Relaxed crystal structures

Ga2RuO3(O2)2 (C2/m), relaxed in r2SCAN+rVV10:
{"group": "C2/m", "cell": {"a": 4.981, "b": 16.264, "c": 3.601, "beta": 132.91}, "sites": [["Ga", "4g", 0, 0.1987, 0], ["Ru", "2a", 0, 0, 0], ["O", "2d", 0, 0.5, 0.5], ["O", "4h", 0, 0.2655, 0.5], ["O", "8j", 0.0805, 0.1011, 0.757]]}

Ga2RuO3(O2)2 (P-1), relaxed in r2SCAN+rVV10:
{"group": "P-1", "cell": {"a": 5.739, "b": 5.933, "c": 14.633, "alpha": 95.82, "beta": 95.63, "gamma": 90.04}, "sites": [["Ga", "2i", 0.7704, 0.0204, 0.0815], ["Ga", "2i", 0.7704, 0.5204, 0.0815], ["Ga", "2i", 0.28, 0.2813, 0.1253], ["Ga", "2i", 0.2827, 0.7813, 0.1253], ["O", "2i", 0.0668, 0.0354, 0.1428], ["O", "2i", 0.0668, 0.5359, 0.1427], ["O", "2i", 0.5046, 0.0361, 0.1428], ["O", "2i", 0.5046, 0.5354, 0.1427], ["O", "2i", 0.2483, 0.2482, 0.9928], ["O", "2i", 0.2481, 0.7482, 0.9928], ["Ru", "2i", 0.5901, 0.3394, 0.3578], ["Ru", "2i", 0.0887, 0.8394, 0.3576], ["O", "2i", 0.3314, 0.3233, 0.2906], ["O", "2i", 0.8096, 0.3217, 0.2896], ["O", "2i", 0.8351, 0.8231, 0.2895], ["O", "2i", 0.3139, 0.822, 0.2904], ["O", "2i", 0.6063, 0.1251, 0.4251], ["O", "2i", 0.6087, 0.5874, 0.4251], ["O", "2i", 0.1037, 0.6251, 0.4249], ["O", "2i", 0.1061, 0.0874, 0.425]]}

Ga2RuO3(O2)2 (P-1), relaxed in r2SCAN+rVV10:
{"group": "P-1", "cell": {"a": 5.777, "b": 5.996, "c": 28.536, "alpha": 90, "beta": 90.04, "gamma": 90.02}, "sites": [["Ga", "2i", 0.1234, 0.125, 0.0649], ["Ga", "2i", 0.1234, 0.625, 0.0649], ["Ga", "2i", 0.6364, 0.375, 0.039], ["Ga", "2i", 0.6363, 0.875, 0.039], ["Ga", "2i", 0.624, 0.125, 0.1446], ["Ga", "2i", 0.624, 0.625, 0.1445], ["Ga", "2i", 0.1235, 0.375, 0.1683], ["Ga", "2i", 0.1268, 0.875, 0.1684], ["O", "2i", 0.8466, 0.125, 0.0342], ["O", "2i", 0.8466, 0.6251, 0.0342], ["O", "2i", 0.4002, 0.125, 0.0323], ["O", "2i", 0.4002, 0.6249, 0.0323], ["O", "2i", 0.6223, 0.375, 0.1071], ["O", "2i", 0.6219, 0.875, 0.1071], ["O", "2i", 0.1281, 0.375, 0.1015], ["O", "2i", 0.1285, 0.875, 0.1015], ["O", "2i", 0.9057, 0.1247, 0.1757], ["O", "2i", 0.9057, 0.6253, 0.1757], ["O", "2i", 0.344, 0.1253, 0.1762], ["O", "2i", 0.3441, 0.6248, 0.1762], ["Ru", "2i", 0.3752, 0.3749, 0.2842], ["Ru", "2i", 0.8735, 0.8751, 0.2842], ["O", "2i", 0.1341, 0.3757, 0.2501], ["O", "2i", 0.6103, 0.374, 0.2497], ["O", "2i", 0.6383, 0.876, 0.2497], ["O", "2i", 0.1144, 0.8743, 0.2501], ["O", "2i", 0.3744, 0.146, 0.3184], ["O", "2i", 0.3772, 0.6039, 0.3184], ["O", "2i", 0.8716, 0.6461, 0.3183], ["O", "2i", 0.8744, 0.104, 0.3184], ["Ru", "2i", 0.1248, 0.625, 0.4282], ["Ru", "2i", 0.6248, 0.125, 0.4284], ["O", "2i", 0.1228, 0.3959, 0.3941], ["O", "2i", 0.1265, 0.8541, 0.3941], ["O", "2i", 0.6229, 0.8959, 0.3943], ["O", "2i", 0.6265, 0.3541, 0.3942], ["O", "2i", 0.8873, 0.6265, 0.4624], ["O", "2i", 0.3625, 0.6234, 0.4624], ["O", "2i", 0.3871, 0.1266, 0.4625], ["O", "2i", 0.8625, 0.1235, 0.4625]]}

Ga2RuO3(O2)2 (P1), relaxed in r2SCAN+rVV10:
{"group": "P1", "cell": {"a": 3.077, "b": 6.087, "c": 49.586, "alpha": 86.52, "beta": 89.82, "gamma": 90}, "sites": [["Ga", "1a", 0, 0, 0], ["Ga", "1a", 0.0011, 0.2807, 0.9464], ["Ga", "1a", 0.0045, 0.823, 0.8774], ["Ga", "1a", 0.4714, 0.2205, 0.545], ["Ga", "1a", 0.4749, 0.7674, 0.4757], ["Ga", "1a", 0.4776, 0.0436, 0.4203], ["Ga", "1a", 0.48, 0.5607, 0.3736], ["Ga", "1a", 0.4828, 0.8376, 0.3181], ["Ga", "1a", 0.499, 0.5186, 0.9901], ["Ga", "1a", 0.5016, 0.7982, 0.9357], ["Ga", "1a", 0.504, 0.3183, 0.8869], ["Ga", "1a", 0.9718, 0.7248, 0.5353], ["Ga", "1a", 0.9743, 0.2458, 0.4868], ["Ga", "1a", 0.977, 0.5232, 0.4326], ["Ga", "1a", 0.9806, 0.0795, 0.3614], ["Ga", "1a", 0.9848, 0.3587, 0.3079], ["Ru", "1a", 0.4875, 0.913, 0.1892], ["Ru", "1a", 0.4914, 0.3847, 0.2472], ["Ru", "1a", 0.4909, 0.4474, 0.1189], ["Ru", "1a", 0.5006, 0.975, 0.0608], ["Ru", "1a", 0.9822, 0.8814, 0.2539], ["Ru", "1a", 0.9922, 0.4159, 0.1834], ["Ru", "1a", 0.9921, 0.4784, 0.0542], ["Ru", "1a", 0.9951, 0.9446, 0.1246], ["O", "1a", 0.003, 0.3077, 0.9077], ["O", "1a", 0.0026, 0.8054, 0.9154], ["O", "1a", 0.0365, 0.7806, 0.6212], ["O", "1a", 0.0484, 0.6924, 0.6001], ["O", "1a", 0.0502, 0.7316, 0.806], ["O", "1a", 0.0508, 0.872, 0.8222], ["O", "1a", 0.0848, 0.4913, 0.7544], ["O", "1a", 0.0977, 0.3777, 0.7353], ["O", "1a", 0.1044, 0.1284, 0.6877], ["O", "1a", 0.1097, 0.0682, 0.665], ["O", "1a", 0.4732, 0.2399, 0.507], ["O", "1a", 0.4729, 0.7344, 0.5145], ["O", "1a", 0.4768, 0.3131, 0.4362], ["O", "1a", 0.4769, 0.752, 0.4356], ["O", "1a", 0.4807, 0.2914, 0.3576], ["O", "1a", 0.4809, 0.8528, 0.3584], ["O", "1a", 0.4818, 0.8686, 0.2792], ["O", "1a", 0.4858, 0.3648, 0.2878], ["O", "1a", 0.4863, 0.4032, 0.2088], ["O", "1a", 0.4878, 0.8942, 0.2283], ["O", "1a", 0.4917, 0.9576, 0.0992], ["O", "1a", 0.4938, 0.4284, 0.1585], ["O", "1a", 0.4942, 0.4918, 0.0289], ["O", "1a", 0.4943, 0.9321, 0.1495], ["O", "1a", 0.4951, 0.4653, 0.0797], ["O", "1a", 0.4983, 0.1703, 0.6003], ["O", "1a", 0.499, 0.9924, 0.0202], ["O", "1a", 0.5008, 0.0702, 0.9509], ["O", "1a", 0.501, 0.5033, 0.9498], ["O", "1a", 0.5029, 0.3037, 0.6174], ["O", "1a", 0.5046, 0.0365, 0.8723], ["O", "1a", 0.5047, 0.6142, 0.8721], ["O", "1a", 0.5783, 0.9579, 0.7584], ["O", "1a", 0.5799, 0.6429, 0.688], ["O", "1a", 0.5831, 0.9048, 0.7354], ["O", "1a", 0.5877, 0.5451, 0.6676], ["O", "1a", 0.6186, 0.2607, 0.8011], ["O", "1a", 0.6231, 0.3457, 0.8224], ["O", "1a", 0.9711, 0.0066, 0.55], ["O", "1a", 0.9711, 0.4291, 0.5503], ["O", "1a", 0.975, 0.5395, 0.4722], ["O", "1a", 0.975, 0.9732, 0.472], ["O", "1a", 0.9787, 0.0513, 0.3997], ["O", "1a", 0.979, 0.5532, 0.3942], ["O", "1a", 0.9828, 0.0638, 0.3217], ["O", "1a", 0.9827, 0.6321, 0.3223], ["O", "1a", 0.9873, 0.1075, 0.1875], ["O", "1a", 0.9874, 0.7202, 0.1876], ["O", "1a", 0.9886, 0.1901, 0.2492], ["O", "1a", 0.9886, 0.5774, 0.2492], ["O", "1a", 0.9906, 0.253, 0.1206], ["O", "1a", 0.9906, 0.6403, 0.1204], ["O", "1a", 0.998, 0.1697, 0.0587], ["O", "1a", 0.998, 0.7823, 0.059], ["O", "1a", 0.9994, 0.2957, 0.9865], ["O", "1a", 0.9994, 0.7272, 0.9853]]}

Ga2RuO3(O2)2 (P21/c), relaxed in r2SCAN+rVV10:
{"group": "P2_1/c", "cell": {"a": 34.288, "b": 4.859, "c": 5.266, "beta": 88.18}, "sites": [["O", "4e", 0.021, 0.8487, 0.3327], ["Ga", "4e", 0.0307, 0.001, 0.6844], ["O", "4e", 0.054, 0.3044, 0.4578], ["Ga", "4e", 0.0772, 0.0026, 0.2319], ["O", "4e", 0.0865, 0.8478, 0.5833], ["O", "4e", 0.1291, 0.3454, 0.7515], ["Ga", "4e", 0.1383, 0.505, 0.1022], ["O", "4e", 0.1606, 0.8055, 0.8795], ["Ga", "4e", 0.1846, 0.4979, 0.6481], ["O", "4e", 0.1962, 0.3461, -0.0081], ["O", "4e", 0.2335, 0.8233, 0.186], ["Ru", "4e", 0.2524, -0.0018, 0.5009], ["O", "4e", 0.2701, 0.1703, 0.8104], ["O", "4e", 0.304, 0.8355, 0.5245], ["Ru", "4e", 0.3276, 0.0031, 0.8351], ["O", "4e", 0.338, 0.1743, 0.1316], ["O", "4e", 0.3697, 0.8374, 0.7555], ["O", "4e", 0.4244, 0.3968, 0.7364], ["O", "4e", 0.4379, 0.5623, 0.8789], ["O", "4e", 0.4934, 0.0787, 0.9243]]}

GaRuO4 (P21/c), relaxed in r2SCAN+rVV10:
{"group": "P2_1/c", "cell": {"a": 5.988, "b": 4.517, "c": 5.443, "beta": 123.32}, "sites": [["Ru", "2a", 0, 0, 0], ["Ga", "2b", 0.5, 0, 0], ["O", "4e", 0.1506, 0.2973, 0.3105], ["O", "4e", 0.6588, 0.3054, 0.3055]]}

Ga2RuO6 (P42/mnm), relaxed in r2SCAN+rVV10:
{"group": "P4_2/mnm", "cell": {"a": 4.514, "c": 8.924}, "sites": [["Ru", "2a", 0, 0, 0], ["Ga", "4e", 0, 0, 0.3346], ["O", "4f", 0.2978, 0.2978, 0], ["O", "8j", 0.3048, 0.3048, 0.3377]]}

Ga2RuO3(O2)2 (P1), relaxed in r2SCAN+rVV10:
{"group": "P1", "cell": {"a": 35.035, "b": 4.878, "c": 5.25, "alpha": 90, "beta": 90.44, "gamma": 85.35}, "sites": [["Ga", "1a", 0.0297, 0.986, 0.683], ["Ga", "1a", 0.0297, 0.4842, 0.183], ["Ga", "1a", 0.9695, 0.0192, 0.2975], ["Ga", "1a", 0.9695, 0.521, 0.7975], ["Ga", "1a", 0.0753, 0.9604, 0.2415], ["Ga", "1a", 0.0753, 0.4567, 0.7415], ["Ga", "1a", 0.924, 0.0447, 0.739], ["Ga", "1a", 0.924, 0.5485, 0.239], ["Ga", "1a", 0.1353, 0.4274, 0.1282], ["Ga", "1a", 0.1353, 0.9199, 0.6282], ["Ga", "1a", 0.8638, 0.5773, 0.8522], ["Ga", "1a", 0.8638, 0.086, 0.3522], ["Ga", "1a", 0.1806, 0.397, 0.6846], ["Ga", "1a", 0.1806, 0.8976, 0.1846], ["Ga", "1a", 0.8189, 0.6117, 0.2949], ["Ga", "1a", 0.8189, 0.1041, 0.7948], ["Ru", "1a", 0.2476, 0.8633, 0.5522], ["Ru", "1a", 0.2476, 0.3532, 1.0522], ["Ru", "1a", 0.3437, 0.8114, 0.4859], ["Ru", "1a", 0.3437, 0.2934, 0.986], ["Ru", "1a", 0.4189, 0.7582, 0.8249], ["Ru", "1a", 0.4191, 0.2595, 0.3247], ["Ru", "1a", 0.75, 0.1507, 0.4231], ["Ru", "1a", 0.75, 0.6456, -0.0769], ["O", "1a", 0.0203, 0.8394, 0.328], ["O", "1a", 0.0203, 0.6418, 0.828], ["O", "1a", 0.9791, 0.166, 0.6522], ["O", "1a", 0.9791, 0.3631, 0.1522], ["O", "1a", 0.0526, 0.2759, 0.4618], ["O", "1a", 0.0526, 0.1676, 0.9618], ["O", "1a", 0.9468, 0.7293, 0.5183], ["O", "1a", 0.9468, 0.8374, 0.0183], ["O", "1a", 0.0845, 0.8013, 0.5959], ["O", "1a", 0.0845, 0.605, 0.0959], ["O", "1a", 0.9148, 0.2037, 0.3843], ["O", "1a", 0.9148, 0.4003, 0.8843], ["O", "1a", 0.1262, 0.2754, 0.7737], ["O", "1a", 0.1262, 0.0824, 0.2737], ["O", "1a", 0.8732, 0.73, 0.2067], ["O", "1a", 0.8732, 0.9223, 0.7068], ["O", "1a", 0.1573, 0.7155, 0.9098], ["O", "1a", 0.1573, 0.6062, 0.4098], ["O", "1a", 0.842, 0.2887, 0.0693], ["O", "1a", 0.842, 0.4, 0.5694], ["O", "1a", 0.1913, 0.2408, 1.0381], ["O", "1a", 0.1913, 0.0412, 0.5381], ["O", "1a", 0.808, 0.7622, -0.0565], ["O", "1a", 0.808, 0.9661, 0.4438], ["O", "1a", 0.2291, 0.6947, 0.2295], ["O", "1a", 0.2291, 0.5433, 0.7295], ["O", "1a", 0.7703, 0.308, 0.7463], ["O", "1a", 0.7704, 0.4645, 0.2465], ["O", "1a", 0.2589, 0.0388, 0.8518], ["O", "1a", 0.2589, 0.1646, 0.3518], ["O", "1a", 0.2957, 0.6752, 0.5176], ["O", "1a", 0.2957, 0.4854, 1.0176], ["O", "1a", 0.3305, -0.0039, 0.1832], ["O", "1a", 0.3305, 0.1239, 0.6833], ["O", "1a", 0.3634, 0.6238, 0.8001], ["O", "1a", 0.3634, 0.4583, 0.2997], ["O", "1a", 0.3973, 0.9365, 0.5022], ["O", "1a", 0.3974, 0.1055, 1.0023], ["O", "1a", 0.429, 0.5795, 1.1231], ["O", "1a", 0.4286, 0.4252, 0.6232], ["O", "1a", 0.461, 0.8875, 0.7539], ["O", "1a", 0.461, 0.0784, 0.2565], ["O", "1a", 0.5038, 0.3446, 0.856], ["O", "1a", 0.5149, 0.602, 0.3584], ["O", "1a", 0.5274, 0.1573, 0.899], ["O", "1a", 0.5333, 0.7959, 0.3986], ["O", "1a", 0.5727, 0.6226, 0.8976], ["O", "1a", 0.5957, 0.7895, 0.8654], ["O", "1a", 0.7418, 0.9792, 0.1262], ["O", "1a", 0.7415, 0.8272, 0.6263], ["O", "1a", 0.7067, 0.3162, 0.4863], ["O", "1a", 0.7068, 0.5315, -0.0106], ["O", "1a", 0.655, 0.8026, 0.416], ["O", "1a", 0.6647, 0.072, -0.0812], ["O", "1a", 0.635, 0.6206, 0.365], ["O", "1a", 0.6408, 0.2532, 0.8625]]}

Ga2RuO3(O2)2 (Pa-3), relaxed in r2SCAN+rVV10:
{"group": "Pa-3", "cell": {"a": 8.094}, "sites": [["Ru", "4a", 0, 0, 0], ["Ga", "8c", 0.3744, 0.3744, 0.3744], ["O", "4b", 0.5, 0.5, 0.5], ["O", "24d", 0.1529, 0.1494, 0.9241]]}
